Relaxed point defects in InAsSe3 (Cmc21)

Each is one defect in a periodic cell, named by the atoms that it adds and removes. Nearby atoms may have rearranged, and its site needn't be the most stable one. Unless it was free, the lattice is the bulk crystal's, which may come from another functional.

Cd in place of one In atom (As10CdIn9Se30, charge -1), loosely relaxed in r2SCAN+rVV10:
50
Lattice="7.7105 0 -6.597 5.7829 9.7066 0 5.7829 -9.7066 6.597" pbc="T T T"
As 11.596 6.834 -6.383
Se 9.629 4.883 -5.325
Se 9.653 -1.599 -4.258
Se 11.581 8.119 -4.251
Se 11.558 1.521 -4.107
Se 7.712 1.47 -4.019
In 11.616 -3.146 -3.091
As 5.715 2.851 -3.06
As 9.512 2.866 -3.051
As 13.377 2.877 -3.057
In 9.673 6.567 -3.102
In 13.523 6.586 -3.079
Se 9.703 -4.833 -2.037
Se 7.768 4.868 -2.027
Se 11.638 4.884 -2.024
Se 17.273 1.579 -0.951
Se 5.754 1.626 -0.906
Se 9.624 1.635 -0.9
Se 13.464 1.624 -0.919
Se 3.872 -1.522 -0.841
Se 7.719 -1.513 -0.829
Se 11.58 -1.529 -0.831
Se 15.432 -1.528 -0.826
In 9.638 -6.561 0.244
As 5.846 -2.852 0.202
As 9.715 -2.878 0.219
As 13.552 -2.909 0.208
In 3.804 3.151 0.239
As 7.764 6.853 0.2
Cd 13.463 -6.644 0.262
In 7.683 3.153 0.254
In 11.553 3.157 0.27
Se 7.707 -4.848 1.246
Se 9.621 4.859 1.246
Se 11.54 -4.826 1.266
Se 5.761 4.855 1.264
Se 5.794 -1.577 2.331
Se 9.636 -1.591 2.343
Se 13.499 -1.614 2.347
Se 9.664 -8.19 2.48
Se 7.697 1.521 2.481
Se 11.578 1.508 2.497
In 7.722 -3.14 3.508
In 11.575 -3.139 3.502
As 7.622 -6.862 3.572
As 9.537 2.832 3.563
Se 5.847 -4.813 4.554
Se 9.687 -4.827 4.576
Se 7.733 -8.131 5.649
Se 11.581 -1.523 5.762

Cd in place of one In atom (As10CdIn9Se30, charge +1), loosely relaxed in r2SCAN+rVV10:
50
Lattice="7.7105 0 -6.597 5.7829 9.7066 0 5.7829 -9.7066 6.597" pbc="T T T"
As 11.479 6.733 -6.343
Se 9.76 4.941 -5.293
Se 7.143 1.422 -4.65
Se 9.588 -1.545 -4.231
Se 11.522 8.029 -4.202
Se 11.735 1.519 -4.103
As 5.547 2.787 -3.168
As 13.642 2.843 -3.108
In 13.5 6.529 -3.149
In 9.54 6.675 -3.059
In 11.52 -2.982 -3.018
As 10 2.959 -3.017
Se 7.762 4.897 -2.074
Se 9.648 -4.813 -2.02
Se 11.479 4.645 -2.011
Se 5.829 1.555 -1.052
Se 13.689 1.541 -0.974
Se 9.743 1.594 -0.977
Se 7.596 -1.596 -0.894
Se 3.851 -1.452 -0.806
Se 15.449 -1.52 -0.802
Se 11.556 -1.44 -0.751
Se 5.879 8.177 -0.795
Se 17.505 1.374 -0.168
In 7.721 3.128 0.043
Cd 13.608 -6.269 0.142
As 5.789 -2.785 0.21
As 13.475 -2.762 0.225
In 3.899 3.098 0.189
As 7.7 6.91 0.205
In 9.697 -6.582 0.301
As 9.709 -2.94 0.275
In 11.739 2.997 0.259
Se 7.737 -4.897 1.245
Se 5.809 4.788 1.235
Se 11.501 -4.725 1.266
Se 9.665 4.564 1.439
Se 5.75 -1.567 2.302
Se 9.591 -1.625 2.375
Se 13.389 -1.542 2.366
Se 7.779 1.531 2.385
Se 9.426 -8.229 2.551
Se 11.549 1.507 2.554
As 9.613 3.029 3.33
In 7.685 -3.142 3.527
As 7.641 -6.873 3.637
In 11.531 -3.141 3.577
Se 5.726 -4.724 4.491
Se 9.631 -4.821 4.602
Se 7.716 -8.09 5.751

Cd in place of one In atom (As10CdIn9Se30, charge +3), loosely relaxed in r2SCAN+rVV10:
50
Lattice="7.7105 0 -6.597 5.7829 9.7066 0 5.7829 -9.7066 6.597" pbc="T T T"
As 11.488 6.686 -6.387
Se 9.773 4.932 -5.294
Se 7.047 1.432 -4.474
Se 11.536 7.978 -4.269
Se 9.581 -1.569 -4.245
Se 11.742 1.505 -4.069
As 5.449 2.837 -3.157
In 13.508 6.515 -3.152
As 13.673 2.85 -3.129
In 9.534 6.686 -3.058
In 11.527 -2.987 -3.036
As 10.021 2.97 -3.023
Se 7.737 4.9 -2.092
Se 9.668 -4.833 -2.012
Se 11.488 4.658 -2.011
Se 5.834 1.59 -1.104
Se 9.757 1.596 -0.999
Se 13.705 1.551 -1.005
Se 7.614 -1.6 -0.882
Se 3.838 -1.46 -0.781
Se 11.563 -1.454 -0.767
Se 15.45 -1.526 -0.79
Se 5.87 8.157 -0.779
Se 11.757 -8.366 -0.006
In 7.745 3.13 0.027
Cd 13.614 -6.284 0.163
As 5.781 -2.782 0.217
As 13.464 -2.78 0.211
In 3.902 3.041 0.224
In 11.744 3.001 0.231
As 7.68 6.862 0.21
In 9.67 -6.578 0.29
As 9.682 -2.935 0.257
Se 5.802 4.792 1.224
Se 7.754 -4.885 1.263
Se 11.511 -4.759 1.273
Se 9.674 4.574 1.44
Se 5.745 -1.552 2.3
Se 9.594 -1.616 2.348
Se 13.416 -1.528 2.329
Se 7.796 1.532 2.361
Se 11.572 1.526 2.537
Se 9.388 -8.223 2.577
As 9.605 3.038 3.312
In 7.678 -3.097 3.505
In 11.551 -3.09 3.548
As 7.595 -6.834 3.626
Se 5.772 -4.737 4.5
Se 9.668 -4.789 4.637
Se 7.693 -8.073 5.727

Cd in place of one In atom (As10CdIn9Se30, charge +2, atomic moments summing to 0.7 μB), loosely relaxed in r2SCAN+rVV10:
50
Lattice="7.7105 0 -6.597 5.7829 9.7066 0 5.7829 -9.7066 6.597" pbc="T T T"
As 11.497 6.714 -6.374
Se 9.768 4.936 -5.294
Se 7.085 1.413 -4.549
Se 9.586 -1.551 -4.243
Se 11.537 8.007 -4.242
Se 11.744 1.513 -4.079
As 5.488 2.811 -3.154
In 13.51 6.523 -3.151
As 13.668 2.846 -3.121
In 9.541 6.682 -3.06
In 11.527 -2.971 -3.019
As 10.012 2.962 -3.019
Se 7.752 4.901 -2.093
Se 9.661 -4.813 -2.023
Se 11.483 4.655 -2.016
Se 5.83 1.572 -1.082
Se 9.755 1.597 -0.982
Se 13.709 1.554 -0.983
Se 7.603 -1.589 -0.89
Se 15.468 -1.512 -0.804
Se 3.848 -1.446 -0.803
Se 11.564 -1.43 -0.76
Se 5.881 8.167 -0.8
Se 11.762 -8.332 -0.071
In 7.736 3.137 0.029
Cd 13.619 -6.247 0.138
As 5.781 -2.776 0.211
As 13.476 -2.747 0.217
In 11.743 3.01 0.241
In 3.902 3.075 0.215
As 7.698 6.894 0.201
In 9.672 -6.557 0.304
As 9.689 -2.922 0.257
Se 7.742 -4.876 1.249
Se 5.813 4.789 1.227
Se 11.512 -4.737 1.257
Se 9.667 4.575 1.438
Se 5.75 -1.55 2.297
Se 13.408 -1.523 2.35
Se 9.598 -1.615 2.362
Se 7.796 1.535 2.365
Se 11.559 1.52 2.539
Se 9.407 -8.222 2.556
As 9.615 3.037 3.316
In 7.685 -3.112 3.511
As 7.613 -6.857 3.637
In 11.547 -3.117 3.551
Se 5.752 -4.722 4.476
Se 9.658 -4.808 4.611
Se 7.704 -8.077 5.751

One Se vacancy (As12In12Se35), relaxed in HSE06+D3(BJ):
59
Lattice="11.4382 0 0 -17.1573 9.398 -6.5016 17.1573 9.398 6.5016" pbc="T T T"
Se -7.621 7.895 -4.252
Se -3.817 7.895 -4.252
Se 0 7.933 -4.238
Se -9.561 10.845 -4.031
Se -1.878 10.845 -4.031
In -5.719 6.41 -3.036
In -1.855 6.391 -3.049
In 1.855 6.391 -3.049
As 0 12.123 -3.023
As -7.816 12.281 -2.988
As -3.623 12.281 -2.988
Se 5.719 14.121 -2.054
Se -3.81 4.732 -2.044
Se 0 4.732 -1.965
Se 3.81 4.732 -2.044
Se -1.984 14.006 -2.035
Se 1.984 14.006 -2.035
Se 3.804 10.928 -0.966
Se 7.634 10.928 -0.966
Se -1.854 1.516 -0.852
Se 1.854 1.516 -0.852
Se 5.719 1.514 -0.901
Se 0 10.869 -0.919
Se 0 17.284 -0.906
Se -1.928 7.965 -0.827
Se 1.928 7.965 -0.827
Se 5.719 7.985 -0.835
Se 3.82 17.359 -0.822
Se 7.619 17.359 -0.822
In 3.772 3.026 0.185
In 7.666 3.026 0.185
As 3.785 6.64 0.181
As 7.654 6.64 0.181
As 11.438 6.561 0.198
In 5.719 12.422 0.205
As 1.936 16.031 0.183
As 5.719 16.004 0.179
As 9.503 16.031 0.183
In 1.897 12.341 0.329
In 9.541 12.341 0.329
In 11.438 2.516 1.089
Se 5.719 4.661 1.207
Se 9.544 4.78 1.212
Se 13.333 4.78 1.212
Se 3.812 14.098 1.217
Se 7.626 14.098 1.217
Se 11.438 14.074 1.203
Se 7.613 7.934 2.29
Se 15.263 7.934 2.29
Se 11.438 7.966 2.27
Se 9.504 10.826 2.545
Se 13.373 10.826 2.545
Se 17.157 10.857 2.497
In 17.157 6.382 3.325
In 9.558 6.462 3.396
In 13.319 6.462 3.396
As 11.438 12.153 3.501
As 15.317 12.184 3.578
As 18.998 12.184 3.578
